Relaxed structures: amorphous SiO2/HfO2 with an oxide layer of 75% Te and 25% Ti

Each slab has the added oxide between SiO2 below and HfO2 above. Learned potentials melted, quenched and relaxed it. DFT then relaxed only its middle, for up to 12 steps.

A slab (Hf24O112Si24Te6Ti2), relaxed in r2SCAN:
168
Lattice="10.5 0 0 0 10.5 0 0 0 30" pbc="T T F"
O 9.98 6.447 5.255
O 8.835 9.25 5.276
O 1.002 4.284 5.601
O 8.344 1.584 5.682
Si 9.176 7.733 5.894
O 3.7 4.014 6.019
O 8.813 4.104 5.997
O 5.351 8.254 6.049
O 4.013 0.08 6.057
O 2.123 1.965 6.122
Si 10.143 5.045 6.096
O 7.734 7.048 6.086
Si 8.335 0.041 6.205
O 6.27 3.27 6.267
Si 2.203 3.553 6.427
Si 7.845 2.907 6.518
O 1.362 9.98 6.481
O 6.756 10.362 6.544
O 5.545 5.747 6.637
Si 2.582 0.539 6.709
Si 5.262 9.753 6.673
Si 5.084 4.227 6.835
Si 6.294 7.138 6.767
O 10.095 8.07 7.19
O 9.394 0.018 7.46
Si 0.196 9.522 7.546
O 10.331 5.324 7.698
O 1.98 3.914 8.015
O 7.871 2.614 8.133
O 2.798 0.661 8.308
O 6.611 7.559 8.314
O 4.989 9.603 8.26
O 4.756 4.007 8.405
Si 0.583 4.335 8.745
O 10.26 2.956 8.917
O 4.31 6.803 8.988
O 0.914 9.46 8.994
Si 5.276 8.16 9.056
Si 8.761 2.657 9.49
Si 4.777 5.303 9.548
Si 2.081 10.401 9.625
O 0.617 5.115 10.133
O 8.17 1.403 10.343
O 6.219 5.682 10.319
O 3.334 9.69 10.323
O 8.778 3.817 10.647
O 5.524 8.594 10.583
O 5.566 0.722 10.66
O 3.754 4.822 10.673
O 8.817 6.307 10.855
O 1.273 0.414 10.973
Si 9.778 5.031 11.05
Si 4.719 9.909 11.119
Si 6.919 1.252 11.383
Si 7.284 6.26 11.429
O 6.584 2.661 12.077
O 7.253 7.727 12.166
Si 3.406 4.773 12.263
O 1.311 8.382 12.297
Si 0.905 9.946 12.289
O 7.265 0.126 12.512
O 2.33 3.583 12.466
O 10.445 4.962 12.53
O 9.781 9.873 12.467
O 7.21 5.185 12.659
O 4.454 9.966 12.698
O 2.828 6.155 12.84
Ti 8.194 9.14 12.916
Si 6.302 3.893 13.072
O 4.77 4.357 13.055
O 1.652 0.186 13.56
Hf 1.087 6.833 13.579
Te 0.748 3.521 13.679
O 9.5 7.109 13.774
Ti 3.397 10.462 14.103
O 9.275 3.373 14.311
O 6.679 3.47 14.577
O 1.157 4.982 14.73
O 7.807 8.792 14.742
Te 8.091 6.898 14.976
O 4.004 1.261 15.207
O 1.134 7.927 15.221
O 3.608 8.875 15.166
Si 8.097 3.154 15.352
Te 6.409 0.586 15.793
O 8.122 1.563 15.824
Si 2.355 8.469 16.168
O 4.272 4.6 16.425
O 2.171 2.337 16.493
O 8.281 4.175 16.574
O 8.701 6.872 16.731
O 5.894 2.01 16.924
Te 4.598 6.413 16.932
O 2.833 7.069 16.935
Te 0.46 2.001 17.094
Hf 4.037 2.615 17.184
O 6.204 9.866 17.179
O 1.904 9.517 17.302
O 0.227 3.692 17.78
Te 9.799 8.225 17.991
Hf 8.942 4.692 18.387
O 10.43 6.548 18.704
O 3.91 1.061 18.783
O 0.933 1.261 18.792
O 4.604 6.283 18.801
O 7.347 3.512 18.921
O 4.345 3.585 18.917
O 4.027 8.982 18.999
O 7.49 5.969 19.106
O 8.335 8.528 19.1
O 7.471 0.79 19.159
Hf 5.776 10.281 19.235
Hf 2.32 10.036 19.254
O 0.432 8.959 19.431
Hf 5.884 4.678 19.615
O 9.51 3.545 20.095
Hf 7.713 2.162 20.483
Hf 4.124 7.587 20.528
O 6.011 8.656 20.457
Hf 3.966 2.331 20.581
Hf 0.58 2.352 20.608
Hf 0.812 7.259 20.62
Hf 7.578 7.323 20.556
O 2.257 3.361 20.673
O 2.387 8.662 20.8
O 2.349 0.824 20.94
O 2.455 6.205 20.941
O 5.631 0.859 20.969
O 5.834 3.377 21.035
O 9.413 1.125 21.102
O 5.818 6.185 21.069
O 9.408 6.536 21.106
O 0.612 2.126 22.681
O 4.111 2.124 22.685
O 7.615 2.129 22.687
O 0.617 7.375 22.694
O 4.126 7.378 22.692
O 7.621 7.38 22.697
O 0.617 4.854 22.88
O 4.117 4.855 22.879
O 7.616 4.856 22.887
O 0.617 10.101 22.876
O 4.117 10.102 22.882
O 7.617 10.106 22.888
Hf 2.366 0.72 23.166
Hf 5.866 0.72 23.173
Hf 9.368 0.721 23.169
Hf 2.367 5.971 23.174
Hf 5.868 5.972 23.179
Hf 9.368 5.974 23.18
Hf 0.615 3.384 24.264
Hf 4.113 3.385 24.266
Hf 7.615 3.385 24.271
Hf 0.619 8.639 24.272
Hf 4.118 8.636 24.274
Hf 7.618 8.638 24.278
O 2.364 2.095 24.635
O 5.864 2.095 24.64
O 9.366 2.096 24.638
O 2.37 7.346 24.643
O 5.869 7.348 24.648
O 2.366 4.535 24.695
O 5.862 4.534 24.702
O 9.368 4.535 24.699
O 9.369 7.347 24.651
O 2.365 9.788 24.697
O 5.865 9.788 24.702
O 9.372 9.789 24.699

A slab (Hf24O112Si24Te6Ti2), relaxed in r2SCAN:
168
Lattice="10.5 0 0 0 10.5 0 0 0 30" pbc="T T F"
O 6.786 10.088 5.38
O 1.712 0.873 5.509
O 9.535 0.22 5.585
O 4.285 0.281 5.574
O 4.627 8.132 5.64
O 7.779 2.079 5.94
O 3.583 2.873 5.932
O 4.343 5.45 5.887
O 2.183 6.984 5.955
Si 5.308 9.598 5.991
Si 8.001 0.454 6.118
Si 3.167 1.306 6.141
Si 0.483 0.132 6.32
O 9.868 6.897 6.264
Si 3.774 6.914 6.351
O 8.024 4.979 6.531
O 0.832 9.074 6.594
Si 4.42 4.039 6.715
Si 0.841 7.464 6.743
Si 7.532 3.424 6.863
O 5.934 3.531 6.922
Si 8.569 6.41 7.154
O 7.524 7.674 7.396
O 5.565 9.463 7.588
O 7.997 10.326 7.647
O 3.092 1.121 7.746
O 0.487 0.898 7.767
O 3.866 6.94 7.996
Si 7.041 9.083 8.149
O 8.294 2.97 8.215
O 3.903 4.361 8.229
O 1.005 6.893 8.267
Si 1.804 0.98 8.712
O 9.058 6.115 8.664
Si 3.947 5.738 9.102
Si 10.405 6.582 9.45
O 5.465 6.16 9.63
O 2.249 10.204 9.621
O 1.614 2.2 9.732
O 6.781 8.644 9.694
Si 8.125 2.763 9.824
O 4.128 8.375 10.009
Si 5.567 7.682 10.242
O 8.642 1.298 10.255
O 6.57 2.963 10.297
O 0.511 5.41 10.352
O 3.024 5.762 10.408
O 10.183 7.777 10.521
O 4.01 2.874 10.587
O 9.036 3.765 10.701
Si 3.084 9.362 10.714
Si 2.498 2.509 11.043
Si 1.779 5.297 11.328
O 10.221 10.138 11.338
Si 5.392 3.146 11.382
O 1.949 8.643 11.601
Si 9.121 0.735 11.704
O 7.737 5.711 11.708
Si 0.316 8.692 11.727
O 4.213 10.083 11.695
O 1.859 3.765 11.758
O 5.761 7.39 11.823
Si 8.643 4.425 12.122
O 5.347 4.627 12.079
O 2.498 1.37 12.185
Si 6.287 5.947 12.362
O 7.747 0.363 12.543
O 5.364 1.964 12.547
O 9.726 1.76 12.817
O 1.675 5.967 12.803
O 7.69 3.439 13.005
O 9.831 4.955 13.04
Te 4.095 0.704 13.194
O 10.459 8.418 13.27
Ti 7.994 1.816 13.923
Si 0.661 5.249 13.901
O 6.46 6.282 13.935
Te 7.11 9.106 14.126
O 5.427 9.949 14.131
O 1.135 3.818 14.551
Te 0.539 1.942 14.915
O 8.054 0.018 14.989
O 6.489 2.117 15.018
O 0.437 6.342 15.075
Ti 0.538 8.482 15.106
O 9.249 2.407 15.239
Te 6.488 5.018 15.458
O 2.184 8.568 15.55
O 10.47 10.228 15.693
O 8.194 5.58 15.969
O 7.077 8.511 15.978
O 5.386 6.273 16.301
O 9.807 8.023 16.586
O 0.924 2.012 16.797
Hf 6.132 2.046 16.884
Hf 8.776 9.745 16.867
Te 3.154 10.46 16.876
Hf 9.872 6.043 16.954
O 4.22 1.571 17.053
O 0.912 4.718 17.13
O 4.595 9.348 17.232
O 6.537 3.9 17.364
Te 2.705 5.714 17.44
O 7.427 0.807 17.64
Hf 5.803 7.729 17.618
O 1.358 6.798 18.251
Hf 0.541 3.145 18.362
O 9.231 3.787 18.447
O 7.418 8.779 18.445
O 3.795 7.005 18.585
O 2.589 0.027 18.676
O 2.8 4.203 18.698
O 9.032 6.391 18.685
O 9.521 10.308 18.765
O 6.408 6.349 18.856
Hf 7.471 4.782 19.213
Hf 7.343 -0.001 19.538
O 5.437 0.312 19.765
O 0.682 1.974 19.992
O 5.825 3.837 19.997
Hf 2.259 7.397 20.069
O 0.379 7.998 20.323
Hf 3.654 0.359 20.374
Hf 9.009 7.43 20.374
Hf 10.054 0.531 20.527
Hf 3.984 4.018 20.457
O 8.338 1.483 20.575
O 3.212 2.227 20.873
O 2.837 5.678 20.931
O 8.151 5.667 20.948
O 2.915 9.093 20.928
O 8.22 9.224 20.939
O 4.211 0.374 22.584
O 9.46 0.372 22.582
O 4.211 3.877 22.585
O 9.462 3.873 22.581
O 4.212 7.376 22.583
O 9.461 7.372 22.581
O 1.683 0.375 22.779
O 6.932 0.373 22.777
O 1.683 3.873 22.78
O 6.934 3.872 22.778
O 1.683 7.375 22.778
O 6.932 7.372 22.777
Hf 2.795 2.124 23.068
Hf 8.046 2.123 23.064
Hf 2.796 5.626 23.067
Hf 8.047 5.623 23.064
Hf 2.797 9.125 23.066
Hf 8.046 9.123 23.064
Hf 0.21 0.372 24.168
Hf 5.46 0.372 24.168
Hf 0.208 3.872 24.167
Hf 5.46 3.873 24.169
Hf 0.208 7.372 24.167
Hf 5.459 7.372 24.167
O 4.162 2.126 24.542
O 9.411 2.126 24.539
O 4.162 5.63 24.543
O 9.412 5.624 24.54
O 4.163 9.126 24.543
O 9.412 9.124 24.539
O 1.354 2.122 24.591
O 6.604 2.123 24.59
O 1.353 5.623 24.589
O 6.604 5.622 24.589
O 1.354 9.123 24.591
O 6.605 9.122 24.587

A slab (Hf24O112Si24Te6Ti2), relaxed in r2SCAN:
168
Lattice="10.5 0 0 0 10.5 0 0 0 30" pbc="T T F"
O 10.209 9.089 5.485
O 5.078 9.391 5.55
O 7.659 10.104 5.475
O 9.969 1.146 5.572
O 5.818 1.536 5.59
O 4.571 6.675 5.666
O 2.568 8.235 5.685
O 1.618 2.688 5.835
O 4.926 4.071 6.036
Si 9.177 10.267 6.005
Si 6.171 0 6.051
O 2.42 5.132 6.076
Si 4.148 8.184 6.139
O 7.561 3.459 6.224
Si 1.2 8.951 6.199
O 1.77 10.483 6.211
Si 0.911 1.338 6.341
Si 6.017 2.934 6.429
Si 4.015 5.354 6.454
Si 1.333 4.062 6.67
O 10.188 4.301 6.676
Si 8.727 3.839 7.314
O 0.701 8.116 7.503
O 9.097 10.41 7.645
O 6.209 0.022 7.681
O 4.386 8.223 7.762
O 0.667 1.459 7.941
O 5.759 2.565 8
O 4.184 5.686 8.063
O 1.819 3.884 8.191
O 8.077 5.046 8.175
O 8.884 2.545 8.287
Si 9.695 1.157 8.531
Si 5.887 1.155 8.79
Si 4.749 7.035 8.822
O 1.782 6.334 9.021
O 6.361 6.863 9.032
Si 0.97 7.788 9.038
Si 2.15 4.799 9.464
Si 7.201 5.524 9.464
O 7.041 0.694 9.84
O 10.065 7.602 9.772
O 4.803 1.799 9.925
O 3.582 4.228 10.02
O 6.241 4.306 9.978
O 1.925 8.717 9.956
O 9.853 0.935 10.103
O 4.087 7.265 10.272
Si 4.934 3.411 10.376
O 7.924 8.785 10.535
O 8.155 6.076 10.642
O 1.209 4.545 10.762
Si 8.875 7.523 10.862
Si 2.841 7.949 11.088
Si 7.276 10.154 11.076
Si 9.671 1.176 11.696
O 5.871 9.753 11.733
O 1.973 6.82 11.9
O 4.975 3.338 12.028
O 8.287 0.42 12.086
O 3.401 9.062 12.086
O 9.561 2.739 12.165
Si 1.499 5.274 12.194
O 0.469 0.499 12.398
O 9.41 7.587 12.378
Te 3.352 2.695 12.792
Si 4.652 9.818 12.777
O 2.698 4.553 13.016
O 0.115 5.051 13.013
O 4.392 0.875 13.166
Si 9.589 3.83 13.38
O 8.13 4.414 13.769
O 7.562 8.762 13.904
Te 0.95 1.058 14.263
Te 9.364 8.16 14.255
O 4.891 9.229 14.272
O 3.672 2.68 14.644
O 2.354 10.382 14.645
O 10.089 3.085 14.74
O 9.956 0.045 14.762
O 8.874 6.523 15.076
Si 7.887 5.215 15.179
O 6.359 5.676 15.33
Hf 4.12 0.676 15.417
Te 6.58 9.1 15.596
O 6.16 0.434 15.684
O 8.536 9.08 16.205
O 8.422 4.353 16.471
O 0.655 1.382 16.567
Ti 9.631 2.701 16.581
O 3.869 7.388 16.603
O 0.763 8.847 16.552
Ti 10.07 10.196 16.737
Te 2.564 3.624 16.882
O 8.637 1.312 16.951
O 3.637 2.059 16.973
Hf 5.402 6.198 16.982
O 3.564 10.146 17.123
O 3.924 4.728 17.302
Hf 2.489 8.418 17.525
O 6.765 7.364 17.751
O 10.099 3.456 18.202
O 6.275 4.891 18.286
O 9.447 9.91 18.551
O 6.819 9.961 18.579
Hf 2.865 0.998 18.702
O 2.147 3.03 18.685
Hf 8.389 4.681 18.749
O 9.224 6.547 18.659
O 1.848 6.816 18.736
O 7.441 2.866 18.796
O 1.657 9.892 18.823
Hf 8.069 8.27 18.968
Hf 8.047 1.062 19.075
O 4.197 8.342 19.571
O 4.4 0.85 19.741
Te 5.639 3.823 19.797
O 9.775 1.401 20.118
O 4.447 5.263 20.099
Hf 0.56 3.14 20.164
Hf 0.195 6.553 20.19
Hf 5.583 9.824 20.219
O 9.707 4.685 20.336
Hf 3.243 6.768 20.286
Hf 0.294 10.041 20.264
O 9.686 8.318 20.422
O 1.72 1.317 20.582
O 7.105 4.711 20.607
O 6.985 8.335 20.627
O 6.951 0.951 20.703
O 1.698 4.984 20.686
O 1.694 8.128 20.813
O 0.436 3.036 22.327
O 5.687 3.038 22.331
O 0.441 6.539 22.329
O 5.69 6.537 22.33
O 0.439 10.041 22.329
O 5.69 10.039 22.331
O 2.965 3.038 22.529
O 8.215 3.037 22.526
O 2.968 6.536 22.527
O 8.218 6.537 22.524
O 2.968 10.038 22.527
O 8.216 10.038 22.533
Hf 1.854 1.286 22.812
Hf 7.104 1.287 22.816
Hf 1.854 4.787 22.814
Hf 7.104 4.787 22.813
Hf 1.856 8.287 22.813
Hf 7.105 8.287 22.815
Hf 4.439 3.037 23.918
Hf 9.691 3.036 23.914
Hf 4.442 6.536 23.917
Hf 9.691 6.536 23.915
Hf 4.441 10.037 23.916
Hf 9.694 10.036 23.918
O 0.489 1.288 24.286
O 3.296 1.288 24.34
O 5.738 1.289 24.289
O 8.548 1.289 24.342
O 0.486 4.787 24.284
O 3.295 4.788 24.342
O 5.737 4.786 24.287
O 8.546 4.787 24.337
O 0.488 8.289 24.285
O 3.298 8.288 24.339
O 5.738 8.285 24.287
O 8.547 8.284 24.341

A slab (Hf24O112Si24Te6Ti2), relaxed in r2SCAN:
168
Lattice="10.5 0 0 0 10.5 0 0 0 30" pbc="T T F"
O 7.376 3.233 5.029
O 6.539 0.26 5.437
Si 7.037 1.801 5.814
O 9.09 5.178 5.929
O 6.461 5.6 5.983
Si 7.638 4.477 6.07
O 8.537 1.467 6.342
O 4.227 7.091 6.443
O 10.352 9.984 6.398
O 6.605 8.215 6.501
O 0.634 2.072 6.622
O 5.668 2.308 6.554
O 10.481 7.232 6.657
Si 6.073 9.755 6.653
Si 5.798 6.813 6.812
O 4.453 9.65 6.79
Si 9.944 0.983 6.928
O 2.06 8.692 6.924
O 3.15 3.108 7.019
O 0.946 4.693 7.031
Si 10.15 5.696 7.054
Si 0.469 8.68 7.174
Si 3.575 8.362 7.26
Si 1.544 3.213 7.36
O 7.687 3.846 7.568
Si 4.573 2.698 7.68
O 6.627 10.364 8.069
O 5.784 6.479 8.419
O 9.738 0.863 8.529
O 9.519 5.755 8.548
O 4.537 1.378 8.636
O 5.279 3.87 8.594
O 3.736 7.984 8.849
O 0.088 8.867 8.756
O 1.504 2.949 8.948
Si 6.876 3.673 8.952
Si 5.978 0.838 9.201
O 6.963 2.143 9.452
Si 4.865 7.073 9.643
Si 10.179 10.234 9.592
Si 8.724 6.122 9.895
O 7.774 4.538 10.068
O 7.688 7.235 10.094
O 0.786 0.649 10.393
Si 0.856 2.328 10.353
O 4.553 5.718 10.505
O 8.925 9.784 10.507
O 6.304 0.077 10.62
O 9.935 2.959 10.845
O 5.154 8.156 10.813
O 9.956 6.055 10.972
O 2.026 2.757 11.403
Si 7.596 9.917 11.391
Te 8.048 3.3 11.82
O 6.159 4.039 12.041
Si 4.989 5.179 11.985
Si 5.623 8.029 12.343
O 7.109 8.727 12.386
O 8.184 0.5 12.531
Si 10.143 5.588 12.479
Si 2.242 3.757 12.644
O 3.655 4.525 12.62
O 2.192 7.512 12.741
O 8.784 4.71 12.827
O 0.999 4.788 12.766
O 5.548 6.48 12.821
O 4.722 8.93 13.345
O 10.067 6.808 13.582
O 5.852 0.756 13.982
O 2.177 2.878 13.994
Te 1.1 7.882 14.084
O 8 2.552 14.199
O 3.285 0.426 14.278
Te 7.704 0.766 14.333
Si 4.69 10.143 14.396
Si 2.755 1.795 15.016
O 1.679 6.587 15.457
O 3.954 2.419 15.889
O 4.993 9.627 15.894
O 1.524 1.392 15.98
Te 6.679 4.467 16.146
Te 0.814 5.214 16.473
O 4.987 5.218 16.497
O 2.361 4.522 17.216
O 7.831 5.576 17.213
O 1.204 9.222 17.247
O 6.233 3.165 17.429
Hf 4.127 3.526 17.532
Hf 1.53 0.694 17.797
Hf 5.303 9.346 17.833
O 0.284 6.286 17.87
O 6.624 7.849 17.881
O 3.44 7.369 17.992
O 6.517 0.344 18.221
Si 2.285 8.476 18.16
O 3.26 9.862 18.403
O 10.34 1.393 18.511
O 3.069 1.944 18.508
Te 7.134 6.369 18.958
O 4.396 4.474 19.453
O 1.582 7.89 19.547
O 8.657 7.411 19.56
O 8.978 4.821 19.689
O 1.613 5.095 19.924
Hf 3.337 6.335 19.899
Hf 10.393 6.251 19.94
O 5.209 9.757 19.942
O 8.627 10.107 19.851
O 1.497 0.167 20.037
Ti 6.926 0.62 20.001
O 5.19 7.017 20.038
Hf 3.656 0.82 20.171
Ti 9.979 0.956 20.216
O 5.456 1.878 20.407
O 8.206 1.977 20.442
O 0.053 2.527 21.157
Hf 4.95 3.684 21.242
O 3.139 2.455 21.281
Hf 8.711 3.727 21.288
Hf 1.621 3.773 21.417
O 3.204 7.694 21.448
O 10.408 7.715 21.423
Hf 8.596 8.747 21.382
Hf 1.55 9.041 21.358
Hf 5.197 8.477 21.496
O 6.807 4.436 21.652
O 7 7.645 21.695
O 3.418 5.012 21.823
O 10.354 5.031 21.845
O 3.364 10.189 21.842
O 6.89 10.245 21.791
O 10.28 10.246 21.847
O 1.607 3.813 23.488
O 5.101 3.814 23.487
O 8.604 3.819 23.482
O 1.602 9.065 23.485
O 5.11 9.066 23.483
O 8.601 9.067 23.485
O 1.603 1.09 23.685
O 5.107 1.09 23.678
O 8.605 1.095 23.669
O 1.607 6.339 23.68
O 5.104 6.341 23.676
O 8.604 6.342 23.677
Hf 3.355 5.225 23.972
Hf 6.853 5.226 23.967
Hf 10.354 5.228 23.968
Hf 3.354 10.477 23.968
Hf 6.857 10.474 23.967
Hf 10.352 10.477 23.968
Hf 1.604 2.563 25.072
Hf 5.106 2.559 25.069
Hf 8.604 2.561 25.064
Hf 1.605 7.811 25.068
Hf 5.106 7.811 25.067
Hf 8.603 7.811 25.069
O 3.354 3.853 25.446
O 6.853 3.852 25.438
O 10.353 3.854 25.439
O 3.355 9.104 25.436
O 6.854 9.103 25.443
O 10.349 9.104 25.44
O 3.356 1.412 25.495
O 6.859 1.41 25.492
O 10.35 1.413 25.495
O 3.356 6.663 25.495
O 6.853 6.66 25.494
O 10.354 6.663 25.494

A slab (Hf24O112Si24Te6Ti2), relaxed in r2SCAN:
168
Lattice="10.5 0 0 0 10.5 0 0 0 30" pbc="T T F"
O 6.931 1.698 5.296
O 6.355 4.455 5.525
O 7.755 9.486 5.52
O 8.863 3.273 5.645
O 6.727 7.056 5.795
Si 7.271 3.165 5.94
O 9.401 7.14 5.883
Si 6.895 0.259 6.097
O 0.881 2.665 6.133
O 5.298 10.439 6.099
O 4.234 6.1 6.21
Si 8.002 7.991 6.182
Si 5.842 5.8 6.341
O 1.516 6.285 6.348
O 3.029 1.208 6.718
O 3.01 3.944 6.74
Si 10.006 3.238 6.782
Si 2.876 5.554 6.933
Si 10.464 6.344 6.889
Si 2.219 2.569 7.052
O 10.113 4.796 7.228
Si 4.367 0.51 7.303
O 7.133 3.147 7.553
O 7.339 0.576 7.656
O 8.03 8.326 7.766
O 6.109 5.636 7.928
O 9.803 2.257 8.1
O 5.075 1.674 8.206
O 10.271 7.116 8.313
O 4.183 9.731 8.265
Si 6.678 1.872 8.423
O 2.779 5.827 8.533
O 1.797 2.549 8.632
Si 8.895 7.682 8.971
Si 0.373 2.228 9.361
Si 6.885 5.521 9.36
O 7.895 4.292 9.689
O 7.893 6.71 9.691
Si 4.182 9.27 9.794
O 7.035 1.825 9.951
Si 2.751 6.35 10.084
O 3.508 7.807 10.061
O 9.204 8.8 10.099
O 0.56 0.957 10.344
O 10.307 3.398 10.32
O 5.721 9.358 10.342
O 5.801 5.647 10.514
O 3.396 10.454 10.583
O 1.236 6.534 10.72
Si 8.941 4 10.908
O 3.425 5.233 11.084
Si 6.678 2.279 11.454
O 5.396 3.281 11.549
Si 4.931 4.865 11.614
O 9.468 5.314 11.679
Si 8.979 8.94 11.703
O 8.044 3.067 11.934
Si 0.155 6.375 11.928
Si 6.067 9.776 11.885
Si 0.48 0.648 11.973
O 6.41 0.86 12.19
O 7.415 8.911 12.208
O 9.599 10.334 12.179
Si 3.303 10.455 12.199
O 9.869 7.733 12.355
O 1.72 10.125 12.448
O 4.61 9.521 12.646
O 0.464 2.004 12.819
O 3.58 1.386 12.894
O 5.238 5.369 13.109
O 0.959 5.916 13.286
O 3.401 7.007 13.916
Ti 5.177 6.451 14.669
Te 1.764 6.91 14.69
O 9.275 1.524 14.764
Te 3.664 1.906 14.766
Te 0.287 2.824 14.751
O 9.12 4.227 14.812
O 5.739 8.16 14.883
O 8.99 9.283 14.874
Te 7.314 3.796 14.987
O 1.887 1.456 15.128
O 6.825 5.611 15.26
O 4.361 0.338 15.491
O 1.876 5.266 15.679
Te 8.748 7.563 15.695
O 6.971 0.307 15.943
Te 8.792 0.287 16.144
O 4.316 5.791 16.157
Ti 5.395 9.43 16.215
O 0.186 2.786 16.704
O 7.263 3.151 16.717
O 3.549 3.252 16.697
Si 3.139 4.824 16.67
O 10.313 7.832 16.734
O 3.872 8.586 16.744
O 7.412 8.179 16.847
O 2.68 4.94 18.218
O 5.661 9.523 18.304
O 8.887 1.603 18.562
O 5.422 1.753 18.608
O 8.915 4.142 18.619
O 5.485 4.263 18.614
Hf 0.018 2.891 18.656
O 8.879 6.85 18.72
O 5.52 6.99 18.71
O 1.977 7.423 18.662
Hf 3.895 8.199 18.7
O 8.919 9.397 18.701
O 1.984 2.038 18.759
Hf 7.16 3.072 18.801
Hf 0.039 8.091 18.808
Hf 3.822 3.076 18.885
Hf 7.236 8.202 18.985
O 0.556 9.793 19.808
O 3.573 9.852 19.817
O 0.47 4.508 19.934
Hf 5.471 0.393 20.049
Hf 8.922 0.354 20.124
Hf 9.007 5.482 20.149
Hf 2.07 5.781 20.078
Hf 1.98 0.632 20.189
Hf 5.484 5.577 20.173
O 7.221 4.438 20.395
O 3.667 4.454 20.428
O 7.129 9.703 20.4
O 7.223 1.72 20.523
O 0.116 1.73 20.57
O 3.797 1.751 20.616
O 0.208 6.984 20.572
O 3.751 7.035 20.569
O 7.227 6.955 20.64
O 1.974 0.592 22.256
O 5.477 0.592 22.256
O 8.972 0.586 22.253
O 1.968 5.84 22.254
O 5.475 5.843 22.251
O 8.977 5.836 22.252
O 1.975 3.117 22.445
O 5.474 3.118 22.442
O 8.974 3.112 22.448
O 1.974 8.367 22.445
O 5.474 8.369 22.443
O 8.976 8.363 22.445
Hf 0.224 1.998 22.737
Hf 3.724 2.001 22.737
Hf 7.223 1.999 22.738
Hf 0.224 7.247 22.738
Hf 7.223 7.25 22.733
Hf 3.723 7.252 22.735
Hf 1.974 4.584 23.836
Hf 5.474 4.585 23.833
Hf 8.974 4.583 23.837
Hf 1.974 9.834 23.838
Hf 5.475 9.835 23.836
Hf 8.974 9.832 23.836
O 0.222 0.624 24.208
O 3.724 0.626 24.208
O 7.224 0.626 24.212
O 0.221 5.874 24.213
O 3.722 5.876 24.204
O 7.223 5.877 24.204
O 0.225 3.433 24.263
O 3.725 3.435 24.262
O 7.221 3.436 24.263
O 0.225 8.683 24.264
O 3.725 8.684 24.264
O 7.223 8.684 24.26
